Relaxed structures from a DFT study of the step O-H* + O-MoF5* → (O)2MoF4* + HF (earlier: MoF6 binds at O-H and loses F as HF) on hydroxylated α-Al2O3(0001), with 15.3 bridging OH per nm²

They can include metastable forms, forms that only their symmetry keeps from distorting, and reference structures, such as a clean host or a free molecule. Many lattices were held, and may come from another functional. Learned potentials proposed many of the starting structures, and made any amorphous part.

A slab (49 Al, 5 F, 20 H, 1 Mo and 84 O atoms), relaxed in rev-vdW-DF2 with the first 35 atoms held:
159
Lattice="12.5758 0 0 -6.2879 10.891 0 0 0 21" pbc="T T F"
Al 0.001 0 4.75
Al 8.085 1.556 4.75
Al 3.594 3.112 4.75
Al -0.897 4.668 4.75
Al 7.187 6.224 4.75
Al 2.696 7.78 4.75
Al -1.796 9.335 4.75
O 11.002 0.59 4.887
O 1.299 1.069 4.887
O 3.871 1.453 4.887
O 6.511 2.146 4.887
O 9.383 2.625 4.887
O -0.621 3.009 4.887
O 2.019 3.702 4.887
O 4.892 4.181 4.887
O 7.464 4.565 4.887
O -2.472 5.258 4.887
O 0.401 5.737 4.887
O 2.972 6.121 4.887
O 5.612 6.814 4.887
O -4.091 7.293 4.887
O -1.519 7.677 4.887
O 1.121 8.369 4.887
O 3.994 8.848 4.887
O 6.565 9.233 4.887
O -3.37 9.925 4.887
O -0.498 10.404 4.887
O 2.074 10.788 4.887
Al 5.39 1.038 5.752
Al 0.899 2.594 5.752
Al 8.984 4.149 5.752
Al 4.492 5.705 5.752
Al 0.001 7.261 5.752
Al -4.49 8.817 5.752
Al 3.594 10.373 5.752
Al 1.798 5.188 6.05
Al -2.696 6.744 6.048
Al 0.901 9.856 6.049
Al 2.694 0.518 6.055
Al 10.779 2.071 6.053
Al 6.292 3.63 6.052
Al 5.391 8.3 6.055
O 6.789 0.557 7.048
O 9.602 0.932 7.048
O 10.378 3.664 7.044
O 8.699 5.597 7.045
O -1.123 6.293 7.037
O 1.4 6.779 7.047
O 6.97 7.846 7.047
O -3.091 8.339 7.043
O -0.283 8.716 7.047
O 2.476 9.402 7.046
O 4.994 9.892 7.047
O -4.77 10.271 7.047
O 4.276 0.073 7.053
O -0.215 1.624 7.052
O 2.297 2.122 7.064
O 5.114 2.495 7.058
O 7.867 3.175 7.052
O 0.623 4.046 7.062
O 3.377 4.727 7.059
O 5.886 5.215 7.057
O 4.208 7.15 7.05
Al 8.091 1.549 7.937
Al 3.606 3.109 7.932
Al -0.916 4.667 7.916
Al 7.19 6.223 7.931
Al 2.696 7.786 7.934
Al -1.801 9.34 7.932
Al -6.284 10.888 7.941
Al 5.4 1.031 8.397
Al 0.893 2.585 8.398
Al 8.97 4.141 8.393
Al 4.501 5.707 8.393
Al -0.012 7.289 8.367
Al -4.491 8.817 8.39
Al 3.598 10.368 8.396
O 3.866 1.675 9.249
O 0.162 5.646 9.207
O 5.811 6.703 9.245
O 8.315 7.179 9.24
O -1.522 7.899 9.247
O 3.815 8.727 9.24
O 6.57 9.46 9.248
O 8.363 0.113 9.253
O 11.192 0.478 9.258
O 1.12 0.962 9.258
O 6.699 2.038 9.258
O 9.203 2.513 9.258
O -0.623 3.235 9.254
O 2.224 3.623 9.315
O 4.68 4.09 9.323
O 7.456 4.784 9.256
O -2.299 5.138 9.253
O 2.967 6.299 9.254
O 1.319 8.233 9.255
O -3.178 9.812 9.252
O -0.667 10.288 9.257
Al 1.685 5.223 10.051
Al 2.699 0.496 10.202
Al 10.782 2.062 10.199
Al 6.304 3.636 10.212
Al -2.69 6.738 10.185
Al 5.414 8.303 10.203
Al 0.93 9.825 10.193
Al 8.063 1.569 10.536
Al 3.604 3.072 10.535
Al -0.943 4.674 10.523
Al 7.188 6.252 10.524
Al 2.748 7.766 10.548
Al -1.798 9.348 10.526
Al 12.556 0.012 10.551
O 0.655 4.225 11.339
O 6.935 0.419 11.423
O 9.609 1.084 11.38
O -0.411 1.553 11.44
O 2.42 1.992 11.377
O 5.15 2.62 11.366
O 7.665 3.105 11.441
O -2.051 3.551 11.434
O 6.006 5.152 11.409
O 8.723 5.741 11.371
O -1.303 6.214 11.424
O 1.667 6.555 11.362
H -0.585 6.887 11.431
O 4.288 7.366 11.39
O 6.816 7.785 11.41
O -2.948 8.221 11.406
H 7.58 8.405 11.44
O -0.254 8.821 11.38
O 2.29 9.287 11.432
O 5.109 9.781 11.397
O -4.756 10.416 11.379
O -2.204 10.868 11.435
H 4.841 0.605 11.479
H 0.358 2.168 11.454
H 8.428 3.726 11.487
H 4.601 6.45 11.535
H 3.068 9.891 11.492
O 3.34 4.375 12.072
H 7.32 0.156 12.276
H 9.783 1.311 12.305
H 2.622 1.81 12.312
H 5.367 2.78 12.301
H -1.664 3.265 12.279
H 0.744 4.538 12.257
H 6.288 4.902 12.306
H 8.876 5.987 12.295
H 1.642 6.434 12.323
H -2.6 7.956 12.273
H -0.097 9.108 12.292
H 5.351 9.406 12.261
H -4.578 10.614 12.31
Mo 3.37 4.479 13.84
F 5.132 3.798 13.938
F 1.598 5.192 13.868
F 2.708 2.711 13.985
F 4.049 6.196 13.959
F 3.288 4.439 15.727

A slab (49 Al, 5 F, 20 H, 1 Mo and 84 O atoms), relaxed in PBEsol with the first 35 atoms held:
159
Lattice="12.5758 0 0 -6.2879 10.891 0 0 0 21" pbc="T T F"
Al 0.001 0 4.75
Al 8.085 1.556 4.75
Al 3.594 3.112 4.75
Al -0.897 4.668 4.75
Al 7.187 6.224 4.75
Al 2.696 7.78 4.75
Al -1.796 9.335 4.75
O 11.002 0.59 4.887
O 1.299 1.069 4.887
O 3.871 1.453 4.887
O 6.511 2.146 4.887
O 9.383 2.625 4.887
O -0.621 3.009 4.887
O 2.019 3.702 4.887
O 4.892 4.181 4.887
O 7.464 4.565 4.887
O -2.472 5.258 4.887
O 0.401 5.737 4.887
O 2.972 6.121 4.887
O 5.612 6.814 4.887
O -4.091 7.293 4.887
O -1.519 7.677 4.887
O 1.121 8.369 4.887
O 3.994 8.848 4.887
O 6.565 9.233 4.887
O -3.37 9.925 4.887
O -0.498 10.404 4.887
O 2.074 10.788 4.887
Al 5.39 1.038 5.752
Al 0.899 2.594 5.752
Al 8.984 4.149 5.752
Al 4.492 5.705 5.752
Al 0.001 7.261 5.752
Al -4.49 8.817 5.752
Al 3.594 10.373 5.752
Al 2.694 0.517 6.047
Al 10.779 2.071 6.045
Al 6.292 3.63 6.044
Al 1.798 5.188 6.042
Al -2.696 6.744 6.039
Al 5.391 8.3 6.046
Al 0.901 9.856 6.041
O 4.276 0.073 7.043
O 6.788 0.557 7.038
O 9.603 0.931 7.038
O -0.214 1.625 7.043
O 5.114 2.494 7.049
O 7.867 3.176 7.042
O 10.377 3.664 7.034
O 3.378 4.728 7.048
O 5.884 5.215 7.047
O 8.7 5.596 7.036
O -1.122 6.294 7.028
O 1.399 6.779 7.038
O 4.208 7.149 7.041
O 6.97 7.847 7.036
O -3.092 8.339 7.033
O -0.281 8.715 7.037
O 2.476 9.403 7.037
O 4.992 9.892 7.037
O -4.77 10.27 7.037
O 2.295 2.122 7.054
O 0.624 4.046 7.052
Al 8.091 1.549 7.922
Al 3.605 3.109 7.916
Al -0.916 4.667 7.902
Al 7.189 6.223 7.915
Al 2.697 7.785 7.92
Al -1.801 9.339 7.916
Al -6.284 10.889 7.926
Al 5.4 1.03 8.381
Al 0.893 2.586 8.383
Al 8.969 4.141 8.377
Al 4.501 5.706 8.377
Al -0.011 7.289 8.352
Al -4.491 8.817 8.373
Al 3.598 10.367 8.38
O 8.364 0.115 9.231
O 11.192 0.477 9.237
O 1.118 0.962 9.238
O 3.865 1.674 9.228
O 6.698 2.036 9.239
O 9.2 2.514 9.237
O -0.622 3.238 9.233
O 7.455 4.787 9.236
O -2.299 5.137 9.233
O 0.16 5.646 9.188
O 2.967 6.299 9.234
O 5.811 6.702 9.225
O 8.313 7.18 9.218
O -1.521 7.901 9.225
O 1.321 8.229 9.237
O 3.814 8.726 9.219
O 6.571 9.463 9.226
O -3.178 9.81 9.231
O -0.667 10.287 9.236
O 2.225 3.622 9.294
O 4.679 4.088 9.301
Al 1.684 5.223 10.026
Al 2.697 0.492 10.179
Al 10.781 2.064 10.169
Al 6.303 3.637 10.185
Al -2.692 6.739 10.156
Al 5.415 8.305 10.174
Al 0.932 9.824 10.166
Al 12.553 0.013 10.524
Al 8.061 1.571 10.51
Al 3.604 3.065 10.505
Al -0.944 4.678 10.499
Al 7.188 6.255 10.496
Al 2.752 7.763 10.524
Al -1.799 9.348 10.498
O 9.608 1.088 11.35
O 2.417 1.988 11.346
O 5.151 2.619 11.338
O 0.653 4.23 11.312
O 8.721 5.741 11.34
O 1.671 6.55 11.336
O -0.255 8.819 11.348
O -4.758 10.413 11.347
O 6.943 0.411 11.397
H 4.839 0.608 11.44
O -0.414 1.556 11.408
H 0.361 2.169 11.404
O 7.663 3.11 11.408
O -2.045 3.548 11.408
H 8.427 3.736 11.443
O 6.003 5.157 11.378
O -1.308 6.22 11.392
H -0.591 6.9 11.388
O 4.294 7.367 11.361
O 6.816 7.79 11.377
O -2.945 8.217 11.378
H 7.582 8.412 11.396
O 2.293 9.288 11.401
O 5.109 9.781 11.366
H 3.076 9.891 11.445
O -2.206 10.867 11.402
H 4.625 6.451 11.49
O 3.338 4.358 12.032
H 7.372 0.122 12.22
H -1.615 3.232 12.221
H 0.756 4.557 12.225
H -2.558 7.926 12.22
H 5.371 9.38 12.213
H 9.784 1.341 12.267
H 2.622 1.824 12.285
H 5.355 2.811 12.271
H 6.295 4.893 12.268
H 8.879 6.007 12.257
H 1.676 6.4 12.295
H -0.095 9.128 12.253
H -4.572 10.625 12.273
Mo 3.365 4.458 13.792
F 1.604 5.174 13.807
F 2.71 2.698 13.928
F 5.117 3.783 13.887
F 4.038 6.162 13.93
F 3.266 4.405 15.665

A slab (49 Al, 4 F, 19 H, 1 Mo and 84 O atoms), relaxed in r2SCAN+rVV10 with the first 35 atoms held:
157
Lattice="12.5758 0 0 -6.2879 10.891 0 0 0 19" pbc="T T F"
Al 0.001 0 4.75
Al 8.085 1.556 4.75
Al 3.594 3.112 4.75
Al -0.897 4.668 4.75
Al 7.187 6.224 4.75
Al 2.696 7.78 4.75
Al -1.796 9.335 4.75
O 11.002 0.59 4.887
O 1.299 1.069 4.887
O 3.871 1.453 4.887
O 6.511 2.146 4.887
O 9.383 2.625 4.887
O -0.621 3.009 4.887
O 2.019 3.702 4.887
O 4.892 4.181 4.887
O 7.464 4.565 4.887
O -2.472 5.258 4.887
O 0.401 5.737 4.887
O 2.972 6.121 4.887
O 5.612 6.814 4.887
O -4.091 7.293 4.887
O -1.519 7.677 4.887
O 1.121 8.369 4.887
O 3.994 8.848 4.887
O 6.565 9.233 4.887
O -3.37 9.925 4.887
O -0.498 10.404 4.887
O 2.074 10.788 4.887
Al 5.39 1.038 5.752
Al 0.899 2.594 5.752
Al 8.984 4.149 5.752
Al 4.492 5.705 5.752
Al 0.001 7.261 5.752
Al -4.49 8.817 5.752
Al 3.594 10.373 5.752
Al 2.694 0.514 6.029
Al 10.78 2.074 6.032
Al 6.291 3.633 6.024
Al 1.795 5.19 6.026
Al -2.694 6.742 6.031
Al 5.391 8.3 6.031
Al 0.899 9.852 6.031
O 4.277 0.062 7.032
O 6.787 0.558 7.032
O 9.597 0.934 7.033
O -0.213 1.622 7.032
O 2.299 2.114 7.026
O 5.109 2.482 7.021
O 7.865 3.175 7.033
O 10.381 3.666 7.028
O 0.617 4.042 7.027
O 3.376 4.737 7.019
O 5.889 5.228 7.024
O 8.7 5.596 7.026
O -1.112 6.288 7.026
O 1.402 6.784 7.025
O 4.207 7.158 7.026
O 6.969 7.849 7.025
O -3.094 8.337 7.023
O -0.283 8.711 7.03
O 2.477 9.407 7.034
O 4.99 9.898 7.029
O -4.772 10.269 7.027
Al 8.088 1.554 7.903
Al 3.599 3.116 7.858
Al -0.898 4.666 7.899
Al 7.189 6.232 7.903
Al 2.697 7.783 7.904
Al -1.801 9.323 7.907
Al -6.285 10.888 7.907
Al 5.386 1.016 8.35
Al 0.893 2.589 8.36
Al 8.986 4.154 8.36
Al 4.496 5.716 8.355
Al -0.003 7.264 8.359
Al -4.496 8.812 8.364
Al 3.593 10.379 8.369
O 8.35 0.132 9.228
O 11.182 0.49 9.223
O 1.121 0.966 9.22
O 3.869 1.654 9.211
O 6.676 2.03 9.222
O 9.181 2.525 9.226
O -0.614 3.235 9.216
O 2.21 3.607 9.203
O 4.701 4.051 9.174
O 7.446 4.791 9.193
O -2.277 5.137 9.208
O 0.23 5.632 9.201
O 2.985 6.342 9.208
O 5.797 6.708 9.206
O 8.296 7.179 9.198
O -1.527 7.888 9.208
O 1.313 8.251 9.215
O 3.809 8.746 9.218
O 6.563 9.468 9.207
O -3.186 9.801 9.218
O -0.686 10.289 9.221
Al 6.293 3.648 10.052
Al 1.806 5.216 10.114
Al 5.405 8.305 10.142
Al 0.895 9.846 10.131
Al 2.699 0.484 10.162
Al 10.778 2.089 10.158
Al -2.704 6.709 10.162
Al 3.539 3.069 10.382
Al 12.555 0.03 10.48
Al 8.063 1.596 10.482
Al -0.875 4.691 10.468
Al 7.183 6.247 10.487
Al 2.689 7.804 10.483
Al -1.832 9.294 10.482
O 9.587 1.127 11.337
O 2.461 1.992 11.337
O 7.628 3.151 11.306
O -2.03 3.591 11.341
O 0.687 4.225 11.311
O 3.346 4.633 11.32
O 5.932 5.125 11.289
O 8.698 5.798 11.335
O 4.234 7.349 11.336
O 6.767 7.771 11.34
O -2.976 8.187 11.333
O -0.264 8.876 11.299
O -4.766 10.44 11.324
H 4.929 0.402 11.379
O 6.883 0.494 11.381
O -0.429 1.551 11.378
H 0.318 2.173 11.416
O 5.063 2.875 11.388
H 8.885 4.853 11.436
O -1.29 6.204 11.351
O 1.618 6.632 11.363
H -0.553 6.836 11.381
H 7.54 8.358 11.405
O 2.258 9.341 11.366
O 5.141 9.79 11.356
H 3.019 9.948 11.402
O -2.209 10.83 11.381
H 5.382 2.151 11.937
H 7.254 0.165 12.207
H 9.788 1.337 12.249
H 2.764 1.878 12.243
H 7.328 3.271 12.218
H -1.74 3.366 12.228
H 0.821 4.512 12.218
H 2.028 6.394 12.212
H 4.362 7.628 12.247
H -2.775 7.839 12.206
H -0.075 8.98 12.231
H 5.509 9.506 12.198
H -4.598 10.672 12.239
Mo 4.669 4.817 12.6
F 3.231 5.834 13.428
F 6.096 3.853 13.494
F 5.496 6.225 13.508
F 3.776 3.434 13.56

A slab (49 Al, 4 F, 19 H, 1 Mo and 84 O atoms), relaxed in rev-vdW-DF2 with the first 35 atoms held:
157
Lattice="12.5758 0 0 -6.2879 10.891 0 0 0 19" pbc="T T F"
Al 0.001 0 4.75
Al 8.085 1.556 4.75
Al 3.594 3.112 4.75
Al -0.897 4.668 4.75
Al 7.187 6.224 4.75
Al 2.696 7.78 4.75
Al -1.796 9.335 4.75
O 11.002 0.59 4.887
O 1.299 1.069 4.887
O 3.871 1.453 4.887
O 6.511 2.146 4.887
O 9.383 2.625 4.887
O -0.621 3.009 4.887
O 2.019 3.702 4.887
O 4.892 4.181 4.887
O 7.464 4.565 4.887
O -2.472 5.258 4.887
O 0.401 5.737 4.887
O 2.972 6.121 4.887
O 5.612 6.814 4.887
O -4.091 7.293 4.887
O -1.519 7.677 4.887
O 1.121 8.369 4.887
O 3.994 8.848 4.887
O 6.565 9.233 4.887
O -3.37 9.925 4.887
O -0.498 10.404 4.887
O 2.074 10.788 4.887
Al 5.39 1.038 5.752
Al 0.899 2.594 5.752
Al 8.984 4.149 5.752
Al 4.492 5.705 5.752
Al 0.001 7.261 5.752
Al -4.49 8.817 5.752
Al 3.594 10.373 5.752
Al 6.292 3.634 6.047
Al 1.795 5.19 6.048
Al 2.694 0.514 6.051
Al 10.781 2.074 6.054
Al -2.695 6.742 6.053
Al 5.39 8.3 6.054
Al 0.899 9.852 6.053
O 2.299 2.111 7.048
O 5.111 2.484 7.044
O 10.381 3.663 7.05
O 0.619 4.043 7.048
O 3.374 4.738 7.041
O 5.889 5.225 7.046
O 8.701 5.597 7.046
O -1.114 6.288 7.048
O 1.402 6.782 7.047
O 4.209 7.16 7.049
O 6.966 7.85 7.047
O -3.093 8.335 7.044
O -4.771 10.27 7.049
O 4.275 0.062 7.054
O 6.788 0.555 7.055
O 9.599 0.936 7.055
O -0.216 1.622 7.055
O 7.863 3.176 7.055
O -0.281 8.713 7.052
O 2.475 9.408 7.057
O 4.99 9.896 7.051
Al 8.088 1.555 7.935
Al 3.597 3.115 7.889
Al -0.897 4.666 7.931
Al 7.189 6.232 7.935
Al 2.698 7.784 7.936
Al -1.801 9.323 7.939
Al -6.285 10.888 7.939
Al 5.386 1.016 8.382
Al 0.892 2.588 8.392
Al 8.986 4.155 8.39
Al 4.496 5.716 8.387
Al -0.003 7.263 8.39
Al -4.496 8.812 8.396
Al 3.592 10.379 8.402
O 2.208 3.608 9.244
O 4.701 4.053 9.221
O 7.446 4.79 9.234
O 0.233 5.63 9.244
O 8.3 7.178 9.241
O 8.348 0.132 9.274
O 11.181 0.492 9.268
O 1.124 0.965 9.265
O 3.867 1.652 9.254
O 6.674 2.032 9.268
O 9.182 2.525 9.27
O -0.615 3.233 9.26
O -2.276 5.138 9.251
O 2.985 6.341 9.254
O 5.797 6.709 9.252
O -1.528 7.885 9.252
O 1.312 8.253 9.259
O 3.811 8.746 9.263
O 6.562 9.467 9.252
O -3.186 9.801 9.263
O -0.685 10.288 9.265
Al 6.293 3.652 10.107
Al 2.701 0.482 10.217
Al 10.778 2.089 10.212
Al 1.807 5.215 10.169
Al -2.702 6.707 10.217
Al 5.406 8.304 10.198
Al 0.895 9.845 10.183
Al 3.537 3.067 10.438
Al 12.555 0.031 10.541
Al 8.061 1.599 10.541
Al -0.875 4.691 10.527
Al 7.187 6.249 10.549
Al 2.688 7.805 10.545
Al -1.834 9.291 10.542
O 9.587 1.112 11.405
O -0.424 1.56 11.448
O 2.448 1.992 11.404
O 7.636 3.163 11.373
O -2.046 3.595 11.409
O 0.69 4.207 11.379
O 3.344 4.633 11.389
O 5.928 5.129 11.361
O 8.705 5.788 11.404
O -1.28 6.212 11.419
O 1.608 6.631 11.434
H -0.533 6.849 11.447
O 4.237 7.339 11.404
O 6.774 7.78 11.41
O -2.99 8.187 11.402
O -0.259 8.858 11.364
O 2.262 9.352 11.436
O 5.128 9.794 11.426
O -4.762 10.425 11.392
H 4.956 0.397 11.453
O 6.864 0.501 11.454
H 0.333 2.189 11.484
O 5.063 2.871 11.46
H 8.889 4.829 11.5
H 7.559 8.371 11.473
H 3.033 9.964 11.472
O -2.201 10.834 11.452
H 5.391 2.132 12.002
H 7.247 0.163 12.283
H 9.788 1.339 12.324
H 2.764 1.881 12.318
H 7.322 3.276 12.294
H -1.742 3.366 12.302
H 0.821 4.509 12.292
H 2.028 6.39 12.291
H 4.365 7.629 12.323
H -2.773 7.826 12.278
H -0.072 8.982 12.306
H 5.51 9.503 12.272
H -4.594 10.672 12.314
Mo 4.667 4.809 12.683
F 3.208 5.831 13.514
F 3.771 3.414 13.65
F 6.114 3.836 13.576
F 5.495 6.22 13.611

A slab (49 Al, 4 F, 19 H, 1 Mo and 84 O atoms), relaxed in PBEsol with the first 35 atoms held:
157
Lattice="12.5758 0 0 -6.2879 10.891 0 0 0 19" pbc="T T F"
Al 0.001 0 4.75
Al 8.085 1.556 4.75
Al 3.594 3.112 4.75
Al -0.897 4.668 4.75
Al 7.187 6.224 4.75
Al 2.696 7.78 4.75
Al -1.796 9.335 4.75
O 11.002 0.59 4.887
O 1.299 1.069 4.887
O 3.871 1.453 4.887
O 6.511 2.146 4.887
O 9.383 2.625 4.887
O -0.621 3.009 4.887
O 2.019 3.702 4.887
O 4.892 4.181 4.887
O 7.464 4.565 4.887
O -2.472 5.258 4.887
O 0.401 5.737 4.887
O 2.972 6.121 4.887
O 5.612 6.814 4.887
O -4.091 7.293 4.887
O -1.519 7.677 4.887
O 1.121 8.369 4.887
O 3.994 8.848 4.887
O 6.565 9.233 4.887
O -3.37 9.925 4.887
O -0.498 10.404 4.887
O 2.074 10.788 4.887
Al 5.39 1.038 5.752
Al 0.899 2.594 5.752
Al 8.984 4.149 5.752
Al 4.492 5.705 5.752
Al 0.001 7.261 5.752
Al -4.49 8.817 5.752
Al 3.594 10.373 5.752
Al 2.694 0.514 6.042
Al 10.78 2.074 6.045
Al 6.291 3.633 6.038
Al 1.795 5.191 6.039
Al -2.694 6.742 6.044
Al 5.39 8.3 6.045
Al 0.899 9.852 6.044
O 4.275 0.063 7.043
O 6.786 0.556 7.045
O 9.599 0.934 7.046
O -0.214 1.623 7.045
O 2.298 2.111 7.038
O 5.111 2.482 7.033
O 7.864 3.177 7.045
O 10.379 3.663 7.04
O 0.62 4.042 7.038
O 3.375 4.74 7.031
O 5.888 5.226 7.035
O 8.702 5.596 7.036
O -1.113 6.289 7.037
O 1.401 6.783 7.038
O 4.21 7.159 7.039
O 6.967 7.851 7.037
O -3.095 8.335 7.034
O -0.281 8.711 7.042
O 2.476 9.409 7.048
O 4.989 9.896 7.041
O -4.77 10.269 7.039
Al 8.087 1.555 7.921
Al 3.598 3.116 7.873
Al -0.897 4.665 7.915
Al 7.189 6.232 7.919
Al 2.698 7.783 7.924
Al -1.8 9.322 7.924
Al -6.285 10.888 7.925
Al 5.385 1.015 8.365
Al 0.892 2.587 8.377
Al 8.986 4.155 8.374
Al 4.497 5.717 8.373
Al -0.002 7.262 8.374
Al -4.497 8.812 8.379
Al 3.592 10.379 8.387
O 11.182 0.492 9.249
O 1.124 0.965 9.246
O 3.868 1.651 9.232
O 6.673 2.031 9.248
O -0.615 3.235 9.239
O 2.209 3.607 9.226
O 4.7 4.051 9.198
O 7.446 4.793 9.212
O -2.275 5.135 9.23
O 0.232 5.631 9.224
O 2.986 6.342 9.235
O 5.799 6.709 9.232
O 8.299 7.178 9.22
O -1.528 7.885 9.23
O 1.313 8.249 9.242
O 3.808 8.747 9.245
O 6.564 9.47 9.231
O -3.186 9.798 9.243
O -0.687 10.286 9.243
O 8.347 0.134 9.254
O 9.178 2.526 9.252
Al 6.293 3.654 10.078
Al 1.807 5.215 10.146
Al 2.704 0.48 10.194
Al 10.776 2.089 10.186
Al -2.704 6.705 10.189
Al 5.407 8.308 10.174
Al 0.893 9.844 10.154
Al 3.538 3.062 10.41
Al -0.019 0.035 10.515
Al 8.056 1.601 10.517
Al -0.877 4.693 10.499
Al 7.188 6.251 10.52
Al 2.689 7.806 10.525
Al -1.837 9.286 10.516
O 7.627 3.164 11.347
O 5.926 5.128 11.328
O -0.259 8.851 11.331
H 4.972 0.379 11.41
O 6.855 0.499 11.422
O 9.583 1.112 11.375
O -0.428 1.564 11.418
O 2.454 1.986 11.378
H 0.328 2.2 11.442
O 5.064 2.874 11.429
O -2.043 3.593 11.381
O 0.687 4.21 11.35
O 3.35 4.622 11.362
O 8.705 5.787 11.371
O -1.284 6.214 11.388
O 1.63 6.619 11.419
H -0.54 6.861 11.401
O 4.242 7.348 11.371
O 6.775 7.781 11.383
O -2.992 8.181 11.373
H 7.569 8.369 11.433
O 2.254 9.358 11.406
O 5.137 9.794 11.399
H 3.026 9.974 11.432
O -4.761 10.426 11.364
O -2.197 10.83 11.422
H 8.886 4.823 11.456
H 5.417 2.122 11.942
H 7.258 0.143 12.235
H 0.812 4.553 12.25
H -2.756 7.796 12.234
H 5.549 9.474 12.22
H 9.785 1.361 12.288
H 2.798 1.869 12.281
H -1.702 3.342 12.255
H 7.284 3.292 12.261
H 2.096 6.362 12.255
H 4.382 7.61 12.297
H -0.065 8.984 12.269
H -4.593 10.697 12.278
Mo 4.676 4.792 12.641
F 6.134 3.828 13.51
F 3.218 5.821 13.451
F 3.803 3.419 13.623
F 5.486 6.19 13.576
